Relaxed surfaces of Hf6IrN4 (Cmcm)

Miller indices refer to the conventional cell with roughly a = 3.3 Å, b = 11.0 Å, c = 17.1 Å. A slab's termination, or an adsorbate's site, needn't be the most stable one. Unless it was free, the lattice is the bulk crystal's, which may come from another functional.

A (130) slab (36 Hf, 6 Ir and 24 N atoms), relaxed in r2SCAN:
66
Lattice="7.3297 0 0 0 17.0204 0 0 0 22.3387" pbc="T T F"
Ir 1.416 12.765 7.636
Hf 3.94 12.765 7.756
Hf 6.612 11.105 7.981
Hf 6.612 14.426 7.981
N 4.427 10.583 8.153
N 4.427 14.948 8.153
Hf 2.312 9.975 8.527
Hf 2.312 15.556 8.527
N 0.068 9.192 8.56
N 0.068 16.339 8.56
N 2.977 0.583 8.918
N 2.977 7.928 8.918
Hf 5.202 8.591 8.956
Hf 5.202 16.939 8.956
Hf 0.721 1.279 9.262
N 5.914 2.044 9.268
N 5.914 6.466 9.268
Hf 0.721 7.232 9.262
Hf 3.722 2.522 9.562
Hf 6.423 4.255 9.639
Hf 3.722 5.989 9.562
Ir 1.701 4.255 9.736
Ir 6.523 12.765 10.035
Hf 1.79 12.765 10.154
Hf 4.455 11.185 10.424
Hf 4.455 14.346 10.424
N 2.255 10.572 10.6
N 2.255 14.959 10.6
Hf 0.077 9.931 10.801
Hf 0.077 15.6 10.801
N 5.215 9.168 11.024
N 5.215 16.362 11.024
Hf 3.008 0 11.169
Hf 3.008 8.51 11.169
N 0.801 0.658 11.315
N 0.801 7.852 11.315
Hf 5.939 1.42 11.538
Hf 5.939 7.09 11.538
N 3.761 2.062 11.739
N 3.761 6.448 11.739
Hf 1.561 2.675 11.915
Hf 1.561 5.835 11.915
Hf 4.226 4.255 12.184
Ir 6.823 4.255 12.304
Ir 4.315 12.765 12.603
Hf 6.922 12.765 12.699
Hf 2.294 11.032 12.777
Hf 2.294 14.499 12.777
Hf 5.295 9.789 13.077
N 0.102 10.554 13.071
N 0.102 14.976 13.071
Hf 5.295 15.742 13.077
Hf 0.814 0.081 13.383
Hf 0.814 8.429 13.383
N 3.039 9.093 13.42
N 3.039 16.438 13.42
N 5.948 0.682 13.778
Hf 3.704 1.465 13.812
Hf 3.704 7.046 13.812
N 5.948 7.829 13.778
N 1.589 2.073 14.186
N 1.589 6.437 14.186
Hf 6.733 2.595 14.358
Hf 6.733 5.916 14.358
Hf 2.076 4.255 14.583
Ir 4.6 4.255 14.703

A (130) slab with H added as an adsorbate (1 H, 36 Hf, 6 Ir and 24 N atoms), relaxed in r2SCAN with the first 36 atoms held:
67
Lattice="7.3297 0 0 0 17.0204 0 0 0 22.3387" pbc="T T F"
Ir 1.416 12.765 6.386
Hf 3.94 12.765 6.506
Hf 6.612 11.105 6.731
Hf 6.612 14.426 6.731
N 4.427 10.583 6.903
N 4.427 14.948 6.903
N 0.068 9.192 7.31
Hf 2.312 9.975 7.277
Hf 2.312 15.556 7.277
N 0.068 16.339 7.31
N 2.977 0.583 7.668
N 2.977 7.928 7.668
Hf 5.202 8.591 7.706
Hf 5.202 16.939 7.706
Hf 0.721 1.279 8.012
N 5.914 2.044 8.018
N 5.914 6.466 8.018
Hf 0.721 7.232 8.012
Hf 3.722 2.522 8.312
Hf 3.722 5.989 8.312
Hf 6.423 4.255 8.389
Ir 1.701 4.255 8.486
Ir 6.523 12.765 8.785
Hf 1.79 12.765 8.904
Hf 4.455 11.185 9.174
Hf 4.455 14.346 9.174
N 2.255 10.572 9.35
N 2.255 14.959 9.35
Hf 0.077 9.931 9.551
Hf 0.077 15.6 9.551
N 5.215 9.168 9.774
N 5.215 16.362 9.774
Hf 3.008 0 9.919
Hf 3.008 8.51 9.919
N 0.801 0.658 10.065
N 0.801 7.852 10.065
Hf 5.945 1.422 10.286
Hf 5.945 7.088 10.287
N 3.764 2.06 10.482
N 3.764 6.449 10.483
Hf 1.565 2.668 10.666
Hf 1.565 5.842 10.667
Hf 4.236 4.255 10.925
Ir 6.836 4.257 11.038
Ir 4.314 12.765 11.351
Hf 6.921 12.765 11.448
Hf 2.296 11.03 11.527
Hf 2.295 14.5 11.527
Hf 5.299 9.787 11.825
N 0.103 10.551 11.822
N 0.103 14.979 11.822
Hf 5.299 15.744 11.825
Hf 0.813 0.087 12.134
Hf 0.814 8.425 12.134
N 3.037 9.092 12.172
N 3.037 16.439 12.171
N 5.932 0.695 12.526
N 5.934 7.815 12.525
Hf 3.709 1.463 12.556
Hf 3.708 7.046 12.558
N 1.593 2.073 12.938
N 1.595 6.44 12.939
Hf 6.739 2.596 13.103
Hf 6.739 5.916 13.106
Hf 2.09 4.255 13.301
Ir 4.597 4.257 13.451
H 0.216 4.252 14.258

A (130) slab with H added as an adsorbate (1 H, 36 Hf, 6 Ir and 24 N atoms), relaxed in r2SCAN with the first 36 atoms held:
67
Lattice="7.3297 0 0 0 17.0204 0 0 0 22.3387" pbc="T T F"
Ir 1.416 12.765 6.386
Hf 3.94 12.765 6.506
Hf 6.612 11.105 6.731
Hf 6.612 14.426 6.731
N 4.427 10.583 6.903
N 4.427 14.948 6.903
N 0.068 9.192 7.31
Hf 2.312 9.975 7.277
Hf 2.312 15.556 7.277
N 0.068 16.339 7.31
N 2.977 0.583 7.668
N 2.977 7.928 7.668
Hf 5.202 8.591 7.706
Hf 5.202 16.939 7.706
Hf 0.721 1.279 8.012
N 5.914 2.044 8.018
N 5.914 6.466 8.018
Hf 0.721 7.232 8.012
Hf 3.722 2.522 8.312
Hf 3.722 5.989 8.312
Hf 6.423 4.255 8.389
Ir 1.701 4.255 8.486
Ir 6.523 12.765 8.785
Hf 1.79 12.765 8.904
Hf 4.455 11.185 9.174
Hf 4.455 14.346 9.174
N 2.255 10.572 9.35
N 2.255 14.959 9.35
Hf 0.077 9.931 9.551
Hf 0.077 15.6 9.551
N 5.215 9.168 9.774
N 5.215 16.362 9.774
Hf 3.008 0 9.919
Hf 3.008 8.51 9.919
N 0.801 0.658 10.065
N 0.801 7.852 10.065
Hf 5.947 1.43 10.29
Hf 5.947 7.08 10.29
N 3.751 2.056 10.479
N 3.751 6.454 10.479
Hf 1.527 2.691 10.671
Hf 1.527 5.819 10.671
Hf 4.18 4.255 10.867
Ir 6.757 4.255 11.16
Ir 4.319 12.765 11.348
Hf 6.928 12.765 11.448
Hf 2.299 11.031 11.527
Hf 2.299 14.5 11.527
Hf 5.302 9.792 11.825
N 0.107 10.559 11.82
N 0.107 14.971 11.82
Hf 5.302 15.738 11.825
Hf 0.824 0.072 12.128
Hf 0.824 8.438 12.128
N 3.042 9.095 12.166
N 3.042 16.435 12.166
N 5.945 0.674 12.531
Hf 3.714 1.461 12.541
Hf 3.714 7.049 12.541
N 5.945 7.836 12.531
N 1.617 2.074 12.937
N 1.617 6.437 12.937
Hf 6.765 2.549 13.166
Hf 6.765 5.961 13.166
Hf 2.107 4.255 13.296
Ir 4.722 4.255 13.439
H 3.703 4.255 14.764

A (130) slab with H added as an adsorbate (1 H, 36 Hf, 6 Ir and 24 N atoms), relaxed in r2SCAN with the first 36 atoms held:
67
Lattice="7.3297 0 0 0 17.0204 0 0 0 22.3387" pbc="T T F"
Ir 1.416 12.765 6.386
Hf 3.94 12.765 6.506
Hf 6.612 11.105 6.731
Hf 6.612 14.426 6.731
N 4.427 10.583 6.903
N 4.427 14.948 6.903
N 0.068 9.192 7.31
Hf 2.312 9.975 7.277
Hf 2.312 15.556 7.277
N 0.068 16.339 7.31
N 2.977 0.583 7.668
N 2.977 7.928 7.668
Hf 5.202 8.591 7.706
Hf 5.202 16.939 7.706
Hf 0.721 1.279 8.012
N 5.914 2.044 8.018
N 5.914 6.466 8.018
Hf 0.721 7.232 8.012
Hf 3.722 2.522 8.312
Hf 3.722 5.989 8.312
Hf 6.423 4.255 8.389
Ir 1.701 4.255 8.486
Ir 6.523 12.765 8.785
Hf 1.79 12.765 8.904
Hf 4.455 11.185 9.174
Hf 4.455 14.346 9.174
N 2.255 10.572 9.35
N 2.255 14.959 9.35
Hf 0.077 9.931 9.551
Hf 0.077 15.6 9.551
N 5.215 9.168 9.774
N 5.215 16.362 9.774
Hf 3.008 0 9.919
Hf 3.008 8.51 9.919
N 0.801 0.658 10.065
N 0.801 7.852 10.065
Hf 5.94 1.419 10.289
Hf 5.94 7.091 10.289
N 3.759 2.063 10.484
N 3.759 6.448 10.484
Hf 1.558 2.675 10.665
Hf 1.558 5.836 10.665
Hf 4.222 4.255 10.941
Ir 6.818 4.255 11.045
Hf 6.912 12.765 11.421
Hf 2.268 11.021 11.515
Ir 4.265 12.765 11.469
Hf 2.268 14.509 11.515
Hf 5.285 9.77 11.82
N 0.086 10.553 11.828
N 0.086 14.977 11.828
Hf 5.285 15.761 11.82
Hf 0.809 0.088 12.133
Hf 0.809 8.422 12.133
N 3.03 9.088 12.176
N 3.03 16.443 12.176
N 5.938 0.691 12.529
N 5.938 7.819 12.529
Hf 3.698 1.468 12.559
Hf 3.698 7.042 12.559
H 5.229 12.765 12.84
N 1.582 2.074 12.941
N 1.582 6.436 12.941
Hf 6.726 2.595 13.104
Hf 6.726 5.915 13.104
Hf 2.074 4.255 13.333
Ir 4.597 4.255 13.462

A (130) slab with OH added as an adsorbate (1 H, 36 Hf, 6 Ir, 24 N and 1 O atoms), relaxed in r2SCAN with the first 36 atoms held:
68
Lattice="7.3297 0 0 0 17.0204 0 0 0 22.3387" pbc="T T F"
Ir 1.416 12.765 6.386
Hf 3.94 12.765 6.506
Hf 6.612 11.105 6.731
Hf 6.612 14.426 6.731
N 4.427 10.583 6.903
N 4.427 14.948 6.903
N 0.068 9.192 7.31
Hf 2.312 9.975 7.277
Hf 2.312 15.556 7.277
N 0.068 16.339 7.31
N 2.977 0.583 7.668
N 2.977 7.928 7.668
Hf 5.202 8.591 7.706
Hf 5.202 16.939 7.706
Hf 0.721 1.279 8.012
N 5.914 2.044 8.018
N 5.914 6.466 8.018
Hf 0.721 7.232 8.012
Hf 3.722 2.522 8.312
Hf 3.722 5.989 8.312
Hf 6.423 4.255 8.389
Ir 1.701 4.255 8.486
Ir 6.523 12.765 8.785
Hf 1.79 12.765 8.904
Hf 4.455 11.185 9.174
Hf 4.455 14.346 9.174
N 2.255 10.572 9.35
N 2.255 14.959 9.35
Hf 0.077 9.931 9.551
Hf 0.077 15.6 9.551
N 5.215 9.168 9.774
N 5.215 16.362 9.774
Hf 3.008 0 9.919
Hf 3.008 8.51 9.919
N 0.801 0.658 10.065
N 0.801 7.852 10.065
Hf 5.945 1.426 10.284
Hf 5.945 7.084 10.284
N 3.756 2.06 10.481
N 3.756 6.45 10.48
Hf 1.55 2.681 10.669
Hf 1.55 5.829 10.669
Hf 4.227 4.255 10.911
Ir 6.816 4.255 11.104
Ir 4.315 12.765 11.351
Hf 2.298 11.031 11.526
Hf 6.923 12.765 11.451
Hf 2.298 14.499 11.526
Hf 5.297 9.789 11.824
N 0.103 10.557 11.825
N 0.103 14.973 11.825
Hf 5.297 15.742 11.824
Hf 0.82 0.071 12.125
Hf 0.82 8.439 12.126
N 3.037 9.095 12.169
N 3.037 16.436 12.169
N 5.938 0.691 12.524
N 5.938 7.819 12.524
Hf 3.709 1.463 12.554
Hf 3.709 7.047 12.554
N 1.6 2.062 12.933
N 1.6 6.448 12.933
Hf 6.746 2.556 13.13
Hf 6.745 5.955 13.131
Hf 2.115 4.255 13.317
Ir 4.586 4.257 13.457
O 0.218 4.255 14.492
H 0.089 4.254 15.446

A (130) slab with OH added as an adsorbate (1 H, 36 Hf, 6 Ir, 24 N and 1 O atoms), relaxed in r2SCAN with the first 36 atoms held:
68
Lattice="7.3297 0 0 0 17.0204 0 0 0 22.3387" pbc="T T F"
Ir 1.416 12.765 6.386
Hf 3.94 12.765 6.506
Hf 6.612 11.105 6.731
Hf 6.612 14.426 6.731
N 4.427 10.583 6.903
N 4.427 14.948 6.903
N 0.068 9.192 7.31
Hf 2.312 9.975 7.277
Hf 2.312 15.556 7.277
N 0.068 16.339 7.31
N 2.977 0.583 7.668
N 2.977 7.928 7.668
Hf 5.202 8.591 7.706
Hf 5.202 16.939 7.706
Hf 0.721 1.279 8.012
N 5.914 2.044 8.018
N 5.914 6.466 8.018
Hf 0.721 7.232 8.012
Hf 3.722 2.522 8.312
Hf 3.722 5.989 8.312
Hf 6.423 4.255 8.389
Ir 1.701 4.255 8.486
Ir 6.523 12.765 8.785
Hf 1.79 12.765 8.904
Hf 4.455 11.185 9.174
Hf 4.455 14.346 9.174
N 2.255 10.572 9.35
N 2.255 14.959 9.35
Hf 0.077 9.931 9.551
Hf 0.077 15.6 9.551
N 5.215 9.168 9.774
N 5.215 16.362 9.774
Hf 3.008 0 9.919
Hf 3.008 8.51 9.919
N 0.801 0.658 10.065
N 0.801 7.852 10.065
Hf 5.942 1.421 10.284
Hf 5.941 7.089 10.284
N 3.759 2.063 10.486
N 3.759 6.448 10.486
Hf 1.564 2.676 10.664
Hf 1.564 5.834 10.663
Hf 4.228 4.255 10.941
Ir 6.824 4.255 11.045
Ir 4.354 12.765 11.321
Hf 6.949 12.765 11.474
Hf 2.282 11.061 11.588
Hf 2.283 14.47 11.589
Hf 5.291 9.786 11.817
N 0.077 10.505 11.778
N 0.079 15.026 11.78
Hf 5.292 15.745 11.818
Hf 0.809 0.098 12.128
Hf 0.809 8.412 12.128
N 3.029 9.117 12.163
N 3.03 16.414 12.162
N 5.941 0.685 12.531
N 5.941 7.826 12.531
Hf 3.705 1.46 12.557
Hf 3.705 7.051 12.557
O 1.391 12.76 12.848
N 1.591 2.072 12.946
N 1.591 6.438 12.946
Hf 6.73 2.593 13.102
Hf 6.73 5.918 13.102
Hf 2.082 4.255 13.33
Ir 4.606 4.255 13.463
H 1.46 12.752 13.808

A (130) slab with N added as an adsorbate (36 Hf, 6 Ir and 25 N atoms), relaxed in r2SCAN with the first 36 atoms held:
67
Lattice="7.3297 0 0 0 17.0204 0 0 0 22.3387" pbc="T T F"
Ir 1.416 12.765 6.386
Hf 3.94 12.765 6.506
Hf 6.612 11.105 6.731
Hf 6.612 14.426 6.731
N 4.427 10.583 6.903
N 4.427 14.948 6.903
N 0.068 9.192 7.31
Hf 2.312 9.975 7.277
Hf 2.312 15.556 7.277
N 0.068 16.339 7.31
N 2.977 0.583 7.668
N 2.977 7.928 7.668
Hf 5.202 8.591 7.706
Hf 5.202 16.939 7.706
Hf 0.721 1.279 8.012
N 5.914 2.044 8.018
N 5.914 6.466 8.018
Hf 0.721 7.232 8.012
Hf 3.722 2.522 8.312
Hf 3.722 5.989 8.312
Hf 6.423 4.255 8.389
Ir 1.701 4.255 8.486
Ir 6.523 12.765 8.785
Hf 1.79 12.765 8.904
Hf 4.455 11.185 9.174
Hf 4.455 14.346 9.174
N 2.255 10.572 9.35
N 2.255 14.959 9.35
Hf 0.077 9.931 9.551
Hf 0.077 15.6 9.551
N 5.215 9.168 9.774
N 5.215 16.362 9.774
Hf 3.008 0 9.919
Hf 3.008 8.51 9.919
N 0.801 0.658 10.065
N 0.801 7.852 10.065
Hf 5.948 1.429 10.291
Hf 5.948 7.082 10.291
N 3.769 2.064 10.504
N 3.769 6.447 10.504
Hf 1.564 2.68 10.667
Hf 1.564 5.83 10.667
Hf 4.246 4.255 10.99
Ir 6.827 4.255 10.994
Ir 4.311 12.765 11.345
Hf 6.923 12.765 11.447
Hf 2.299 11.033 11.526
Hf 2.299 14.498 11.526
Hf 5.298 9.798 11.822
N 0.103 10.554 11.824
N 0.103 14.976 11.824
Hf 5.298 15.732 11.822
Hf 0.801 0.074 12.125
Hf 0.801 8.436 12.125
N 3.038 9.085 12.16
N 3.038 16.445 12.16
N 5.941 0.684 12.508
N 5.941 7.826 12.508
Hf 3.73 1.453 12.569
Hf 3.73 7.057 12.569
N 1.594 2.048 12.871
N 1.594 6.462 12.871
Hf 6.778 2.66 13.192
Hf 6.778 5.85 13.192
Hf 2.013 4.255 13.388
Ir 4.519 4.256 13.509
N 0.136 4.255 14.289

A (130) slab (48 Hf, 8 Ir and 32 N atoms), relaxed in RPBE:
88
Lattice="7.4113 0 0 0 17.2079 0 0 0 24.8738" pbc="T T F"
Ir 1.431 12.906 7.581
Hf 4.019 12.906 7.736
Hf 6.715 11.164 7.903
Hf 6.715 14.648 7.903
N 4.491 10.665 8.103
N 4.491 15.147 8.103
Hf 2.382 10.071 8.502
Hf 2.382 15.741 8.502
N 0.091 9.255 8.578
N 0.091 16.557 8.578
N 3.031 0.587 9.012
N 3.031 8.017 9.012
Hf 5.275 8.672 8.973
Hf 5.275 17.14 8.973
Hf 0.735 1.301 9.323
Hf 0.735 7.303 9.323
N 6.007 2.052 9.353
N 6.007 6.552 9.353
Hf 3.763 2.571 9.646
Hf 3.763 6.033 9.646
Hf 6.486 4.302 9.653
Ir 6.615 12.906 9.834
Ir 1.718 4.302 9.87
Hf 1.849 12.906 10.129
Hf 4.544 11.305 10.418
Hf 4.544 14.507 10.418
N 2.32 10.658 10.554
N 2.32 15.154 10.554
Hf 0.092 10.076 10.861
Hf 0.092 15.736 10.861
N 5.29 9.254 11.019
N 5.29 16.557 11.019
Hf 3.071 8.639 11.301
Hf 3.071 17.173 11.301
N 0.822 0.658 11.353
N 0.822 7.946 11.353
Hf 5.993 1.41 11.687
Hf 5.993 7.194 11.687
N 3.828 2.082 11.775
N 3.828 6.522 11.775
Hf 1.629 2.649 12.075
Hf 1.629 5.955 12.075
Ir 6.95 4.302 12.23
Hf 4.316 4.302 12.295
Ir 4.361 12.906 12.644
Hf 6.994 12.906 12.579
Hf 2.27 11.253 12.799
Hf 2.27 14.559 12.799
N 0.071 10.686 13.098
N 0.071 15.126 13.098
Hf 5.318 10.014 13.187
Hf 5.318 15.798 13.187
N 3.077 9.262 13.521
N 3.077 16.55 13.521
Hf 0.828 0.035 13.573
Hf 0.828 8.569 13.573
N 6.021 0.65 13.855
N 6.021 7.954 13.855
Hf 3.807 1.472 14.013
Hf 3.807 7.132 14.013
N 1.579 2.054 14.319
N 1.579 6.55 14.319
Hf 6.766 2.701 14.456
Hf 6.766 5.903 14.456
Hf 2.051 4.302 14.745
Ir 4.695 4.302 15.04
Ir 2.181 12.906 15.004
Hf 0.137 11.175 15.228
Hf 4.824 12.906 15.221
Hf 0.137 14.636 15.228
N 5.303 10.655 15.521
N 5.303 15.156 15.521
Hf 3.165 9.905 15.551
Hf 3.165 15.907 15.551
Hf 6.035 0.068 15.901
Hf 6.035 8.536 15.901
N 0.868 9.191 15.862
N 0.868 16.62 15.862
N 3.809 0.651 16.295
N 3.809 7.953 16.295
Hf 1.518 1.467 16.372
Hf 1.518 7.137 16.372
N 6.819 2.061 16.771
N 6.819 6.543 16.771
Hf 4.596 2.56 16.971
Hf 4.596 6.044 16.971
Hf 7.291 4.302 17.138
Ir 2.469 4.302 17.292

A (130) slab with H added as an adsorbate (1 H, 48 Hf, 8 Ir and 32 N atoms), relaxed in RPBE with the first 45 atoms held:
89
Lattice="7.4113 0 0 0 17.2079 0 0 0 24.8738" pbc="T T F"
Ir 1.431 12.906 6.331
Hf 4.019 12.906 6.486
Hf 6.715 11.164 6.653
Hf 6.715 14.648 6.653
N 4.491 10.665 6.853
N 4.491 15.147 6.853
N 0.091 9.255 7.328
Hf 2.382 10.071 7.252
Hf 2.382 15.741 7.252
N 0.091 16.557 7.328
Hf 5.275 8.672 7.723
Hf 5.275 17.14 7.723
N 3.031 0.587 7.762
N 3.031 8.017 7.762
Hf 0.735 1.301 8.073
N 6.007 2.052 8.103
N 6.007 6.552 8.103
Hf 0.735 7.303 8.073
Hf 3.763 2.571 8.396
Hf 6.486 4.302 8.403
Hf 3.763 6.033 8.396
Ir 1.718 4.302 8.62
Ir 6.615 12.906 8.584
Hf 1.849 12.906 8.879
Hf 4.544 11.305 9.168
Hf 4.544 14.507 9.168
N 2.32 10.658 9.304
N 2.32 15.154 9.304
Hf 0.092 10.076 9.611
Hf 0.092 15.736 9.611
N 5.29 9.254 9.769
N 5.29 16.557 9.769
N 0.822 0.658 10.103
N 0.822 7.946 10.103
Hf 3.071 8.639 10.051
Hf 3.071 17.173 10.051
Hf 5.993 1.41 10.437
Hf 5.993 7.194 10.437
N 3.828 2.082 10.525
N 3.828 6.522 10.525
Hf 1.629 2.649 10.825
Hf 1.629 5.955 10.825
Hf 4.316 4.302 11.045
Ir 6.95 4.302 10.98
Ir 4.361 12.906 11.394
Hf 6.997 12.906 11.332
Hf 2.273 11.251 11.55
Hf 2.273 14.561 11.55
Hf 5.323 10.009 11.938
N 0.072 10.687 11.851
N 0.072 15.124 11.851
Hf 5.323 15.803 11.938
Hf 0.834 0.033 12.322
Hf 0.834 8.571 12.322
N 3.083 9.261 12.271
N 3.083 16.551 12.27
N 6.024 0.654 12.606
N 6.024 7.95 12.606
Hf 3.811 1.472 12.76
Hf 3.811 7.131 12.76
N 1.587 2.055 13.067
N 1.587 6.549 13.067
Hf 6.777 2.694 13.211
Hf 6.777 5.91 13.211
Hf 2.067 4.302 13.477
Ir 4.714 4.302 13.776
Ir 2.186 12.906 13.756
Hf 0.144 11.173 13.98
Hf 4.826 12.906 13.972
Hf 0.144 14.639 13.98
Hf 3.174 9.897 14.301
N 5.307 10.65 14.276
N 5.307 15.161 14.276
Hf 3.174 15.914 14.301
N 0.874 9.188 14.614
N 0.874 16.623 14.614
Hf 6.04 0.075 14.653
Hf 6.04 8.529 14.653
N 3.807 0.672 15.044
N 3.807 7.932 15.044
Hf 1.532 1.467 15.119
Hf 1.531 7.137 15.12
N 6.837 2.059 15.524
N 6.837 6.544 15.524
Hf 4.621 2.574 15.726
Hf 4.621 6.03 15.726
Hf 7.31 4.302 15.872
Ir 2.467 4.302 16.032
H 5.451 4.302 16.902

A (130) slab with H added as an adsorbate (1 H, 48 Hf, 8 Ir and 32 N atoms), relaxed in RPBE with the first 45 atoms held:
89
Lattice="7.4113 0 0 0 17.2079 0 0 0 24.8738" pbc="T T F"
Ir 1.431 12.906 6.331
Hf 4.019 12.906 6.486
Hf 6.715 11.164 6.653
Hf 6.715 14.648 6.653
N 4.491 10.665 6.853
N 4.491 15.147 6.853
N 0.091 9.255 7.328
Hf 2.382 10.071 7.252
Hf 2.382 15.741 7.252
N 0.091 16.557 7.328
Hf 5.275 8.672 7.723
Hf 5.275 17.14 7.723
N 3.031 0.587 7.762
N 3.031 8.017 7.762
Hf 0.735 1.301 8.073
N 6.007 2.052 8.103
N 6.007 6.552 8.103
Hf 0.735 7.303 8.073
Hf 3.763 2.571 8.396
Hf 6.486 4.302 8.403
Hf 3.763 6.033 8.396
Ir 1.718 4.302 8.62
Ir 6.615 12.906 8.584
Hf 1.849 12.906 8.879
Hf 4.544 11.305 9.168
Hf 4.544 14.507 9.168
N 2.32 10.658 9.304
N 2.32 15.154 9.304
Hf 0.092 10.076 9.611
Hf 0.092 15.736 9.611
N 5.29 9.254 9.769
N 5.29 16.557 9.769
N 0.822 0.658 10.103
N 0.822 7.946 10.103
Hf 3.071 8.639 10.051
Hf 3.071 17.173 10.051
Hf 5.993 1.41 10.437
Hf 5.993 7.194 10.437
N 3.828 2.082 10.525
N 3.828 6.522 10.525
Hf 1.629 2.649 10.825
Hf 1.629 5.955 10.825
Hf 4.316 4.302 11.045
Ir 6.95 4.302 10.98
Ir 4.361 12.906 11.394
Hf 6.997 12.906 11.334
Hf 2.267 11.255 11.551
Hf 2.267 14.556 11.551
Hf 5.328 10.023 11.939
N 0.078 10.687 11.868
N 0.078 15.125 11.868
Hf 5.328 15.789 11.939
Hf 0.827 0.03 12.323
Hf 0.827 8.574 12.323
N 3.078 9.262 12.27
N 3.078 16.55 12.27
N 6.02 0.646 12.606
N 6.02 7.958 12.606
Hf 3.805 1.47 12.758
Hf 3.805 7.134 12.758
N 1.581 2.052 13.072
N 1.581 6.552 13.072
Hf 6.77 2.697 13.205
Hf 6.77 5.907 13.205
Hf 2.055 4.302 13.497
Ir 2.212 12.906 13.725
Ir 4.702 4.302 13.786
Hf 0.124 11.211 14.023
Hf 4.854 12.906 13.973
Hf 0.124 14.6 14.023
Hf 3.167 9.912 14.295
N 5.292 10.636 14.253
N 5.292 15.176 14.253
Hf 3.167 15.9 14.295
Hf 6.036 0.071 14.648
Hf 6.036 8.533 14.648
N 0.866 9.208 14.604
N 0.866 16.604 14.604
N 3.809 0.649 15.042
N 3.809 7.955 15.042
H 6.728 12.906 15.03
Hf 1.52 1.458 15.118
Hf 1.52 7.146 15.118
N 6.821 2.057 15.522
N 6.821 6.546 15.522
Hf 4.596 2.559 15.716
Hf 4.596 6.045 15.716
Hf 7.294 4.302 15.887
Ir 2.47 4.302 16.045

A (130) slab with H added as an adsorbate (1 H, 48 Hf, 8 Ir and 32 N atoms), relaxed in RPBE with the first 45 atoms held:
89
Lattice="7.4113 0 0 0 17.2079 0 0 0 24.8738" pbc="T T F"
Ir 1.431 12.906 6.331
Hf 4.019 12.906 6.486
Hf 6.715 11.164 6.653
Hf 6.715 14.648 6.653
N 4.491 10.665 6.853
N 4.491 15.147 6.853
N 0.091 9.255 7.328
Hf 2.382 10.071 7.252
Hf 2.382 15.741 7.252
N 0.091 16.557 7.328
Hf 5.275 8.672 7.723
Hf 5.275 17.14 7.723
N 3.031 0.587 7.762
N 3.031 8.017 7.762
Hf 0.735 1.301 8.073
N 6.007 2.052 8.103
N 6.007 6.552 8.103
Hf 0.735 7.303 8.073
Hf 3.763 2.571 8.396
Hf 6.486 4.302 8.403
Hf 3.763 6.033 8.396
Ir 1.718 4.302 8.62
Ir 6.615 12.906 8.584
Hf 1.849 12.906 8.879
Hf 4.544 11.305 9.168
Hf 4.544 14.507 9.168
N 2.32 10.658 9.304
N 2.32 15.154 9.304
Hf 0.092 10.076 9.611
Hf 0.092 15.736 9.611
N 5.29 9.254 9.769
N 5.29 16.557 9.769
N 0.822 0.658 10.103
N 0.822 7.946 10.103
Hf 3.071 8.639 10.051
Hf 3.071 17.173 10.051
Hf 5.993 1.41 10.437
Hf 5.993 7.194 10.437
N 3.828 2.082 10.525
N 3.828 6.522 10.525
Hf 1.629 2.649 10.825
Hf 1.629 5.955 10.825
Hf 4.316 4.302 11.045
Ir 6.95 4.302 10.98
Ir 4.361 12.906 11.394
Hf 6.995 12.907 11.328
Hf 2.268 11.253 11.548
Hf 2.272 14.56 11.549
N 0.067 10.685 11.848
N 0.071 15.127 11.849
Hf 5.313 10.012 11.937
Hf 5.319 15.8 11.932
Hf 0.833 0.037 12.322
Hf 0.824 8.569 12.322
N 3.074 9.261 12.27
N 3.081 16.555 12.272
N 6.021 0.654 12.602
N 6.013 7.953 12.605
Hf 3.807 1.483 12.77
Hf 3.801 7.126 12.76
N 1.58 2.06 13.073
N 1.572 6.548 13.064
Hf 6.769 2.702 13.205
Hf 6.749 5.898 13.195
Hf 2.044 4.314 13.485
Ir 4.683 4.281 13.816
Ir 2.179 12.903 13.752
Hf 0.132 11.171 13.978
Hf 4.822 12.908 13.97
Hf 0.143 14.643 13.977
Hf 3.157 9.902 14.301
N 5.297 10.653 14.268
N 5.306 15.156 14.268
Hf 3.169 15.912 14.3
Hf 6.047 0.058 14.642
N 0.854 9.198 14.615
N 0.874 16.626 14.621
Hf 6.032 8.53 14.652
N 3.821 0.646 15.045
Hf 1.515 1.469 15.122
Hf 1.511 7.131 15.111
N 3.795 7.951 15.052
N 6.831 2.074 15.525
N 6.807 6.538 15.524
Hf 4.659 2.52 15.743
Hf 4.565 6.04 15.718
Hf 7.289 4.358 15.865
Ir 2.476 4.251 16.08
H 2.689 2.676 16.823
